Relaxed structures: F-43m BeSe(110) on Ibam Ba2ZnAs2(110)

8 cells of BeSe(110) on 3 of Ba2ZnAs2(110), with [1-12] along [1-13]; the film is strained by +3.5% and −4.8% in the plane and +1.3% along its normal. The learned potential PET-MAD placed the film on the substrate, for up to three pairs of terminations. DFT then relaxed up to 6 Å on each side of the interface, with the rest of the substrate held and the rest of the film rigid, and the same atoms of each slab alone.

The interface (48 As, 48 Ba, 80 Be, 80 Se and 24 Zn atoms), relaxed in r2SCAN+rVV10:
280
Lattice="-9.8144 -7.5479 0 9.8144 -7.5479 0 0 0 57.6" pbc="T T F"
Ba -0.005 -13.869 7.259
Ba -3.276 -6.322 7.259
Ba 3.267 -6.322 7.259
As -6.545 -6.319 7.929
As -0.002 -6.319 7.929
As 6.541 -6.319 7.929
Ba -3.274 -10.695 8.799
Ba 3.269 -10.695 8.799
Ba -0.002 -3.147 8.799
As -0.004 -11.416 9.234
As -3.275 -3.868 9.234
As 3.268 -3.868 9.234
Zn 1.689 -13.277 9.849
Zn -1.583 -5.729 9.849
Zn 4.96 -5.729 9.849
Zn -1.694 -13.276 9.853
Zn -4.965 -5.728 9.853
Zn 1.578 -5.728 9.853
As -3.272 -7.641 10.314
As 3.27 -7.641 10.314
As -0.001 -0.093 10.314
Ba -6.545 -8.412 10.685
Ba -0.003 -8.412 10.685
Ba 6.54 -8.412 10.685
As -3.274 -12.575 11.701
As 3.269 -12.575 11.701
As -0.002 -5.027 11.701
Ba 0 -12.528 12.5
Ba -3.272 -4.98 12.5
Ba 3.272 -4.98 12.5
Ba -3.271 -9.531 13.188
Ba 3.271 -9.531 13.188
Ba 0 -1.983 13.188
As -6.543 -9.479 14.014
As 0 -9.479 14.014
As 6.543 -9.479 14.014
Ba -6.543 -6.204 14.891
Ba 0 -6.204 14.891
Ba 6.543 -6.204 14.891
As 0 -14.453 15.332
As -3.272 -6.905 15.332
As 3.271 -6.905 15.332
Zn -4.907 -8.823 15.906
Zn -1.636 -8.823 15.906
Zn 1.636 -8.823 15.906
Zn 4.907 -8.823 15.906
Zn -1.636 -1.276 15.906
Zn 1.636 -1.276 15.906
As -3.271 -10.741 16.48
As 3.272 -10.741 16.48
As 0 -3.193 16.48
Ba 0 -11.443 16.921
Ba -3.272 -3.895 16.921
Ba 3.272 -3.895 16.921
As -6.543 -8.168 17.798
As 0 -8.168 17.798
As 6.543 -8.168 17.798
Ba -3.272 -8.116 18.624
Ba 3.272 -8.116 18.624
Ba 0 -0.568 18.624
Ba -6.543 -5.119 19.312
Ba 0 -5.119 19.312
Ba 6.543 -5.119 19.312
As 0 -12.615 20.139
As -3.271 -5.067 20.139
As 3.272 -5.067 20.139
Ba -6.543 -9.34 21.016
Ba 0 -9.34 21.016
Ba 6.543 -9.34 21.016
As -3.271 -10.042 21.456
As 3.271 -10.042 21.456
As 0 -2.494 21.456
Zn -1.636 -11.96 22.03
Zn 1.636 -11.96 22.03
Zn -4.907 -4.412 22.03
Zn -1.636 -4.412 22.03
Zn 1.636 -4.412 22.03
Zn 4.907 -4.412 22.03
As -6.543 -6.33 22.605
As 0 -6.33 22.605
As 6.543 -6.33 22.605
Ba 0 -14.579 23.045
Ba -3.272 -7.031 23.045
Ba 3.271 -7.031 23.045
As 0 -11.304 23.922
As -3.272 -3.756 23.922
As 3.272 -3.756 23.922
Ba -3.272 -11.252 24.749
Ba 3.272 -11.252 24.749
Ba 0 -3.704 24.749
Ba -6.543 -8.255 25.436
Ba 0 -8.255 25.436
Ba 6.543 -8.255 25.436
As 3.264 -8.225 26.199
As 0.027 -0.676 26.207
As -3.194 -8.203 26.37
Ba 0.048 -12.409 27.303
Ba -3.243 -4.875 27.279
Ba 3.276 -4.862 27.268
As -6.473 -5.604 27.607
As 6.579 -5.582 27.578
As 0.008 -5.579 27.708
Zn 4.88 -7.554 28.043
Zn -8.22 -7.598 28.087
Zn -4.9 -7.599 28.079
Zn 1.704 -7.565 28.088
Zn 8.257 -7.557 28.075
Zn -1.543 -7.54 28.208
As -6.504 -9.438 28.685
As 6.561 -9.413 28.673
As 0.052 -9.406 28.787
Ba -3.213 -10.131 29.261
Ba 3.336 -10.1 29.299
Ba -0.036 -2.561 29.345
As 3.335 -6.885 29.905
As 0.039 -14.451 29.96
As -3.25 -6.853 30.196
Ba -6.571 -6.885 30.635
Ba 6.544 -6.864 30.614
Ba 0.254 -6.909 30.823
Be -2.848 -7.034 32.308
Se -1.895 -8.976 33.144
Se -1.855 -5.082 33.149
Se -1.968 -12.707 33.306
Se -6.931 -8.913 33.317
Se 2.939 -8.941 33.27
Se 7.857 -8.893 33.28
Se 2.962 -5.131 33.266
Se 2.853 -12.669 33.359
Be -2.894 -3.274 33.712
Be -2.898 -10.78 33.776
Be 1.921 -10.773 33.846
Be -7.933 -7.038 33.828
Be 1.98 -3.271 33.846
Be 2.084 -7.026 33.892
Be 6.961 -7.038 33.979
Be -0.888 -8.892 35.139
Se -4.447 -7.023 35.13
Be -0.865 -5.16 35.138
Be -0.824 -12.682 35.234
Se -4.496 -10.766 35.235
Se 5.341 -10.842 35.215
Be 4.102 -8.975 35.196
Be -5.691 -8.815 35.207
Se 0.393 -7.034 35.228
Be -5.678 -5.227 35.221
Be 4.091 -5.105 35.202
Be -0.824 -1.379 35.216
Se 0.367 -14.577 35.318
Se 0.357 -10.784 35.293
Se 5.283 -7.037 35.288
Se 0.384 -3.266 35.275
Be -3.33 -7.026 37.018
Se -2.062 -12.686 37.094
Se 2.87 -12.686 37.084
Be -3.265 -10.778 37.101
Be 1.646 -10.811 37.118
Se -6.944 -8.918 37.084
Se -2.056 -8.898 37.066
Se 2.867 -8.927 37.076
Se 7.76 -8.927 37.088
Be -8.146 -7.03 37.135
Be 1.639 -7.034 37.101
Be 6.551 -7.036 37.128
Se -2.046 -5.159 37.062
Se 2.864 -5.139 37.082
Be -3.258 -3.283 37.096
Be 1.647 -3.246 37.116
Se 0.403 -14.581 38.932
Be -0.813 -12.695 38.933
Se -4.504 -10.807 38.932
Se 0.403 -10.807 38.932
Se 5.31 -10.807 38.932
Be -5.72 -8.921 38.933
Be -0.813 -8.921 38.933
Be 4.095 -8.921 38.933
Se -4.504 -7.033 38.932
Se 0.403 -7.033 38.932
Se 5.31 -7.033 38.932
Be -5.72 -5.147 38.933
Be -0.813 -5.147 38.933
Be 4.095 -5.147 38.933
Se 0.403 -3.259 38.932
Be -0.813 -1.373 38.933
Se -2.051 -12.694 40.779
Se 2.857 -12.694 40.779
Be -3.266 -10.808 40.78
Be 1.641 -10.808 40.78
Se -6.958 -8.92 40.779
Se -2.051 -8.92 40.779
Se 2.857 -8.92 40.779
Se 7.764 -8.92 40.779
Be -8.173 -7.034 40.78
Be -3.266 -7.034 40.78
Be 1.641 -7.034 40.78
Be 6.548 -7.034 40.78
Se -2.051 -5.146 40.779
Se 2.857 -5.146 40.779
Be -3.266 -3.26 40.78
Be 1.641 -3.26 40.78
Se 0.403 -14.581 42.626
Be -0.813 -12.695 42.627
Se -4.504 -10.807 42.626
Se 0.403 -10.807 42.626
Se 5.31 -10.807 42.626
Be -5.72 -8.921 42.627
Be -0.813 -8.921 42.627
Be 4.095 -8.921 42.627
Se -4.504 -7.033 42.626
Se 0.403 -7.033 42.626
Se 5.31 -7.033 42.626
Be -5.72 -5.147 42.627
Be -0.813 -5.147 42.627
Be 4.095 -5.147 42.627
Se 0.403 -3.259 42.626
Be -0.813 -1.373 42.627
Se -2.051 -12.694 44.473
Se 2.857 -12.694 44.473
Be -3.266 -10.808 44.474
Be 1.641 -10.808 44.474
Se -6.958 -8.92 44.473
Se -2.051 -8.92 44.473
Se 2.857 -8.92 44.473
Se 7.764 -8.92 44.473
Be -8.173 -7.034 44.474
Be -3.266 -7.034 44.474
Be 1.641 -7.034 44.474
Be 6.548 -7.034 44.474
Se -2.051 -5.146 44.473
Se 2.857 -5.146 44.473
Be -3.266 -3.26 44.474
Be 1.641 -3.26 44.474
Se 0.412 -14.58 46.321
Be -0.803 -12.693 46.292
Se -4.495 -10.806 46.321
Se 0.412 -10.806 46.321
Se 5.319 -10.806 46.321
Be -5.711 -8.919 46.292
Be -0.803 -8.919 46.292
Be 4.104 -8.919 46.292
Se -4.495 -7.032 46.321
Se 0.412 -7.032 46.321
Se 5.319 -7.032 46.321
Be -5.711 -5.145 46.292
Be -0.803 -5.145 46.292
Be 4.104 -5.145 46.292
Se 0.412 -3.258 46.321
Be -0.803 -1.371 46.292
Se -2.047 -12.692 48.14
Se 2.86 -12.692 48.14
Se -6.954 -8.918 48.14
Se -2.047 -8.918 48.14
Se 2.86 -8.918 48.14
Se 7.767 -8.918 48.14
Se -2.047 -5.144 48.14
Se 2.86 -5.144 48.14
Be -3.275 -10.805 48.216
Be 1.633 -10.805 48.216
Be -8.182 -7.031 48.216
Be -3.275 -7.031 48.216
Be 1.633 -7.031 48.216
Be 6.54 -7.031 48.216
Be -3.275 -3.257 48.216
Be 1.633 -3.257 48.216
Be -0.443 -12.695 49.589
Be -5.35 -8.921 49.589
Be -0.443 -8.921 49.589
Be 4.464 -8.921 49.589
Be -5.35 -5.147 49.589
Be -0.443 -5.147 49.589
Be 4.464 -5.147 49.589
Be -0.443 -1.373 49.589
Se 0.501 -14.581 50.128
Se -4.406 -10.807 50.128
Se 0.501 -10.807 50.128
Se 5.408 -10.807 50.128
Se -4.406 -7.033 50.128
Se 0.501 -7.033 50.128
Se 5.408 -7.033 50.128
Se 0.501 -3.259 50.128

The strained slab of F-43m BeSe(110) alone (80 Be and 80 Se atoms), relaxed in r2SCAN+rVV10:
160
Lattice="-9.8144 -7.5479 0 9.8144 -7.5479 0 0 0 30.24" pbc="T T F"
Se -1.865 -12.713 6.697
Se 3.042 -12.712 6.695
Se -6.773 -8.939 6.697
Se -1.865 -8.938 6.696
Se 3.044 -8.939 6.696
Se 7.948 -8.938 6.698
Se -1.865 -5.165 6.697
Se 3.043 -5.166 6.697
Be -2.808 -10.827 7.236
Be 2.097 -10.826 7.237
Be -7.716 -7.052 7.235
Be -2.809 -7.052 7.236
Be 2.099 -7.054 7.236
Be 7.006 -7.053 7.235
Be -2.809 -3.279 7.236
Be 2.099 -3.28 7.236
Be -0.732 -12.71 8.607
Be -5.639 -8.936 8.607
Be -0.732 -8.935 8.607
Be 4.176 -8.936 8.607
Be -5.64 -5.162 8.606
Be -0.732 -5.162 8.606
Be 4.175 -5.162 8.607
Be -0.732 -1.388 8.607
Se 0.495 -14.597 8.683
Se -4.413 -10.823 8.684
Se 0.494 -10.822 8.685
Se 5.4 -10.823 8.684
Se -4.413 -7.049 8.684
Se 0.494 -7.049 8.685
Se 5.401 -7.049 8.683
Se 0.495 -3.275 8.684
Se -1.952 -12.711 10.502
Se 2.955 -12.712 10.503
Be -3.168 -10.824 10.531
Be 1.739 -10.825 10.531
Se -6.859 -8.937 10.502
Se -1.952 -8.938 10.503
Se 2.956 -8.938 10.502
Se 7.862 -8.937 10.502
Be -8.076 -7.051 10.53
Be -3.168 -7.051 10.53
Be 1.74 -7.051 10.531
Be 6.646 -7.05 10.53
Se -1.952 -5.164 10.502
Se 2.956 -5.164 10.502
Be -3.169 -3.276 10.53
Be 1.739 -3.277 10.531
Se 0.492 -14.6 12.35
Se -4.416 -10.826 12.35
Se 0.492 -10.826 12.35
Se 5.399 -10.826 12.35
Se -4.416 -7.052 12.35
Se 0.492 -7.052 12.35
Se 5.399 -7.052 12.35
Se 0.492 -3.278 12.35
Be -0.724 -12.714 12.351
Be -5.631 -8.94 12.351
Be -0.724 -8.94 12.351
Be 4.183 -8.94 12.351
Be -5.631 -5.166 12.351
Be -0.724 -5.166 12.351
Be 4.183 -5.166 12.351
Be -0.724 -1.392 12.351
Se -1.962 -12.713 14.197
Se 2.945 -12.713 14.197
Be -3.177 -10.827 14.197
Be 1.73 -10.827 14.197
Se -6.869 -8.939 14.197
Se -1.962 -8.939 14.197
Se 2.945 -8.939 14.197
Se 7.852 -8.939 14.197
Be -8.085 -7.053 14.197
Be -3.177 -7.053 14.197
Be 1.73 -7.053 14.197
Be 6.637 -7.053 14.197
Se -1.962 -5.165 14.197
Se 2.945 -5.165 14.197
Be -3.178 -3.279 14.197
Be 1.73 -3.279 14.197
Se 0.492 -14.6 16.043
Be -0.724 -12.714 16.044
Se -4.416 -10.826 16.043
Se 0.492 -10.826 16.043
Se 5.399 -10.826 16.043
Be -5.631 -8.94 16.044
Be -0.724 -8.94 16.044
Be 4.183 -8.94 16.044
Se -4.416 -7.052 16.043
Se 0.492 -7.052 16.043
Se 5.399 -7.052 16.043
Be -5.631 -5.166 16.044
Be -0.724 -5.166 16.044
Be 4.183 -5.166 16.044
Se 0.492 -3.278 16.043
Be -0.724 -1.392 16.044
Se -1.962 -12.713 17.89
Se 2.945 -12.713 17.89
Be -3.177 -10.827 17.891
Be 1.73 -10.827 17.891
Se -6.869 -8.939 17.89
Se -1.962 -8.939 17.89
Se 2.945 -8.939 17.89
Se 7.852 -8.939 17.89
Be -8.085 -7.053 17.891
Be -3.177 -7.053 17.891
Be 1.73 -7.053 17.891
Be 6.637 -7.053 17.891
Se -1.962 -5.165 17.89
Se 2.945 -5.165 17.89
Be -3.178 -3.279 17.891
Be 1.73 -3.279 17.891
Se 0.501 -14.598 19.738
Be -0.715 -12.711 19.709
Se -4.407 -10.825 19.738
Se 0.501 -10.825 19.738
Se 5.408 -10.825 19.738
Be -5.622 -8.938 19.709
Be -0.715 -8.938 19.709
Be 4.193 -8.938 19.709
Se -4.407 -7.051 19.738
Se 0.501 -7.051 19.738
Se 5.408 -7.051 19.738
Be -5.622 -5.163 19.709
Be -0.715 -5.163 19.709
Be 4.193 -5.163 19.709
Se 0.501 -3.277 19.738
Be -0.715 -1.39 19.709
Se -1.959 -12.71 21.557
Se 2.949 -12.71 21.557
Be -3.186 -10.823 21.633
Be 1.721 -10.823 21.633
Se -6.866 -8.937 21.557
Se -1.959 -8.937 21.557
Se 2.949 -8.937 21.557
Se 7.856 -8.937 21.557
Be -8.093 -7.049 21.633
Be -3.186 -7.049 21.633
Be 1.721 -7.049 21.633
Be 6.628 -7.049 21.633
Se -1.959 -5.163 21.557
Se 2.949 -5.163 21.557
Be -3.186 -3.276 21.633
Be 1.721 -3.276 21.633
Be -0.354 -12.714 23.006
Be -5.261 -8.94 23.006
Be -0.354 -8.94 23.006
Be 4.553 -8.94 23.006
Be -5.261 -5.166 23.006
Be -0.354 -5.166 23.006
Be 4.553 -5.166 23.006
Be -0.354 -1.392 23.006
Se 0.59 -14.6 23.545
Se -4.318 -10.826 23.545
Se 0.59 -10.826 23.545
Se 5.497 -10.826 23.545
Se -4.318 -7.052 23.545
Se 0.59 -7.052 23.545
Se 5.497 -7.052 23.545
Se 0.59 -3.278 23.545
